Relaxed surfaces of Rb2Rh4SiAs3 (Amm2)

Miller indices refer to the conventional cell with roughly a = 5.7 Å, b = 5.7 Å, c = 14.1 Å. A slab's termination, or an adsorbate's site, needn't be the most stable one. Unless it was free, the lattice is the bulk crystal's, which may come from another functional.

A (001) slab (6 As, 4 Rb, 8 Rh and 2 Si atoms), relaxed in RPBE with the first 11 atoms held:
20
Lattice="5.7787 0 0 0 5.7802 0 0 0 30.5001" pbc="T T F"
Rb 0 0 7.074
As 2.889 0 9
As 0 2.89 8.999
Rh 1.435 1.436 10.376
Rh 4.344 1.436 10.376
Rh 1.435 4.344 10.376
Rh 4.344 4.344 10.376
Si 0 0 11.625
As 2.889 2.89 11.7
Rb 2.889 0 14.004
Rb 0 2.89 13.996
As 0 0 16.302
As 2.889 2.89 16.308
Rh 1.434 1.452 17.67
Rh 4.345 1.452 17.67
Rh 1.434 4.328 17.67
Rh 4.345 4.328 17.67
Si 0 2.89 18.928
As 2.889 0 19.001
Rb 2.889 2.89 20.947

A (001) slab with C added as an adsorbate (12 As, 1 C, 8 Rb, 16 Rh and 4 Si atoms), relaxed in RPBE with the first 22 atoms held:
41
Lattice="5.7787 5.7802 0 -5.7787 5.7802 0 0 0 30.5001" pbc="T T F"
Rb 0 0 7.074
Rb 0 5.78 7.074
As 0 2.89 8.999
As -2.889 5.78 9
As 2.889 5.78 9
As 0 8.67 8.999
Rh -1.435 1.436 10.376
Rh 1.435 1.436 10.376
Rh -4.344 4.344 10.376
Rh -1.435 4.344 10.376
Rh 1.435 4.344 10.376
Rh 4.344 4.344 10.376
Rh -1.435 7.216 10.376
Rh 1.435 7.216 10.376
Si 0 0 11.625
Si 0 5.78 11.625
As -2.889 2.89 11.7
As 2.889 2.89 11.7
Rb 0 2.89 13.996
Rb -2.889 5.78 14.004
Rb 2.889 5.78 14.004
Rb 0 8.67 13.996
As -2.853 2.856 16.282
As -0.001 5.781 16.273
As 5.722 5.78 16.311
As -2.853 8.705 16.282
Rh 1.429 1.481 17.604
Rh -1.427 4.319 17.648
Rh -1.427 7.243 17.648
Rh 1.429 10.081 17.604
Rh 1.47 4.384 17.681
Rh 1.47 7.177 17.682
Rh 4.289 4.375 17.774
Rh 4.289 7.186 17.774
C 2.731 5.781 18.487
Si 0.021 2.905 18.927
As -2.916 5.781 18.933
Si 0.021 8.657 18.927
As 4 5.781 19.948
Rb -2.953 3.001 20.976
Rb -2.954 8.561 20.976

A (001) slab with C added as an adsorbate (12 As, 1 C, 8 Rb, 16 Rh and 4 Si atoms), relaxed in RPBE with the first 22 atoms held:
41
Lattice="5.7787 5.7802 0 -5.7787 5.7802 0 0 0 30.5001" pbc="T T F"
Rb -2.889 2.89 7.051
Rb 2.889 2.89 7.051
As -2.889 5.78 8.999
As 2.889 5.78 8.999
Si 0 2.89 9.07
Si 0 8.67 9.07
Rh -1.435 1.454 10.329
Rh 1.435 1.454 10.329
Rh -1.435 4.326 10.329
Rh 1.435 4.326 10.329
Rh -1.435 7.234 10.329
Rh 1.435 7.234 10.329
Rh -1.435 10.106 10.329
Rh 1.435 10.106 10.329
As 0 0 11.701
As -2.889 2.89 11.7
As 2.889 2.89 11.7
As 0 5.78 11.701
Rb 0 2.89 14.004
Rb -2.889 5.78 13.996
Rb 2.889 5.78 13.996
Rb 0 8.67 14.004
As 2.869 2.89 16.237
As 2.859 8.67 16.313
Si -5.754 5.765 16.384
Si 0.025 5.796 16.384
Rh 1.447 4.34 17.602
Rh -1.445 4.372 17.598
Rh -4.332 7.221 17.602
Rh 4.334 7.189 17.598
Rh -1.41 7.284 17.606
Rh -1.41 10.057 17.606
Rh 1.403 7.256 17.728
Rh 1.403 10.085 17.728
C -0.167 8.671 18.423
As -0.018 2.89 18.962
As 2.899 5.746 18.997
As -2.88 5.814 18.996
As 1.028 8.671 19.93
Rb -0.064 0.143 20.971
Rb -0.066 5.638 20.972

A (001) slab with CH3 added as an adsorbate (12 As, 1 C, 3 H, 8 Rb, 16 Rh and 4 Si atoms), relaxed in RPBE with the first 22 atoms held:
44
Lattice="5.7787 5.7802 0 -5.7787 5.7802 0 0 0 30.5001" pbc="T T F"
Rb 0 0 7.074
Rb 0 5.78 7.074
As 0 2.89 8.999
As -2.889 5.78 9
As 2.889 5.78 9
As 0 8.67 8.999
Rh -1.435 1.436 10.376
Rh 1.435 1.436 10.376
Rh -4.344 4.344 10.376
Rh -1.435 4.344 10.376
Rh 1.435 4.344 10.376
Rh 4.344 4.344 10.376
Rh -1.435 7.216 10.376
Rh 1.435 7.216 10.376
Si 0 0 11.625
Si 0 5.78 11.625
As -2.889 2.89 11.7
As 2.889 2.89 11.7
Rb 0 2.89 13.996
Rb -2.889 5.78 14.004
Rb 2.889 5.78 14.004
Rb 0 8.67 13.996
As 0 0.043 16.341
As -2.877 2.878 16.309
As 2.877 2.878 16.309
As 0 5.776 16.285
Rh -1.442 7.223 17.646
Rh 1.442 7.223 17.646
Rh -1.44 10.114 17.645
Rh 1.44 10.114 17.645
Rh -1.445 1.463 17.74
Rh 1.445 1.463 17.74
Rh -1.45 4.348 17.654
Rh 1.45 4.348 17.654
Si 0 2.953 18.899
Si 0 8.668 18.868
As -2.886 5.758 19.035
As 2.886 5.758 19.035
C 0 3.296 20.838
Rb -2.517 8.519 21.021
Rb 2.517 8.519 21.021
H -0.859 3.93 21.106
H 0.859 3.93 21.106
H 0 2.389 21.467

A (001) slab with CH3 added as an adsorbate (12 As, 1 C, 3 H, 8 Rb, 16 Rh and 4 Si atoms), relaxed in RPBE with the first 22 atoms held:
44
Lattice="5.7787 5.7802 0 -5.7787 5.7802 0 0 0 30.5001" pbc="T T F"
Rb 0 0 7.074
Rb 0 5.78 7.074
As 0 2.89 8.999
As -2.889 5.78 9
As 2.889 5.78 9
As 0 8.67 8.999
Rh -1.435 1.436 10.376
Rh 1.435 1.436 10.376
Rh -4.344 4.344 10.376
Rh -1.435 4.344 10.376
Rh 1.435 4.344 10.376
Rh 4.344 4.344 10.376
Rh -1.435 7.216 10.376
Rh 1.435 7.216 10.376
Si 0 0 11.625
Si 0 5.78 11.625
As -2.889 2.89 11.7
As 2.889 2.89 11.7
Rb 0 2.89 13.996
Rb -2.889 5.78 14.004
Rb 2.889 5.78 14.004
Rb 0 8.67 13.996
As -0.011 0.03 16.312
As -2.876 2.89 16.315
As 2.869 2.89 16.301
As -0.011 5.75 16.312
Rh 4.327 4.338 17.636
Rh -1.452 7.222 17.636
Rh 1.436 7.221 17.635
Rh 1.436 10.12 17.635
Rh 1.44 1.449 17.692
Rh -1.452 4.334 17.714
Rh 1.44 4.332 17.692
Rh 4.326 7.227 17.714
Si -0.009 8.67 18.845
Si -0.003 2.89 18.903
As -2.901 5.786 19.039
As 2.878 5.774 19.039
C 0.142 2.89 20.862
Rb -2.433 8.67 21.048
Rb 2.446 8.67 20.992
H 0.672 1.982 21.192
H 0.672 3.798 21.192
H -0.807 2.89 21.413

A (001) slab (12 As, 8 Rb, 16 Rh and 4 Si atoms), relaxed in RPBE with the first 22 atoms held:
40
Lattice="5.7787 5.7802 0 -5.7787 5.7802 0 0 0 30.5001" pbc="T T F"
Rb 0 0 7.074
Rb 0 5.78 7.074
As 0 2.89 8.999
As -2.889 5.78 9
As 2.889 5.78 9
As 0 8.67 8.999
Rh -1.435 1.436 10.376
Rh 1.435 1.436 10.376
Rh -4.344 4.344 10.376
Rh -1.435 4.344 10.376
Rh 1.435 4.344 10.376
Rh 4.344 4.344 10.376
Rh -1.435 7.216 10.376
Rh 1.435 7.216 10.376
Si 0 0 11.625
Si 0 5.78 11.625
As -2.889 2.89 11.7
As 2.889 2.89 11.7
Rb 0 2.89 13.996
Rb -2.889 5.78 14.004
Rb 2.889 5.78 14.004
Rb 0 8.67 13.996
As 0 5.777 16.294
As -2.889 8.667 16.299
As 2.889 8.667 16.299
As 0 11.557 16.294
Rh -1.435 1.448 17.661
Rh 1.435 1.448 17.661
Rh -1.435 4.324 17.662
Rh 1.435 4.324 17.662
Rh -1.435 7.229 17.661
Rh 1.435 7.229 17.661
Rh -1.435 10.104 17.661
Rh 1.435 10.104 17.661
Si 0 2.886 18.922
Si 0 8.666 18.92
As -2.89 5.776 18.994
As 2.89 5.776 18.994
Rb -2.884 8.664 20.938
Rb 2.884 8.664 20.938
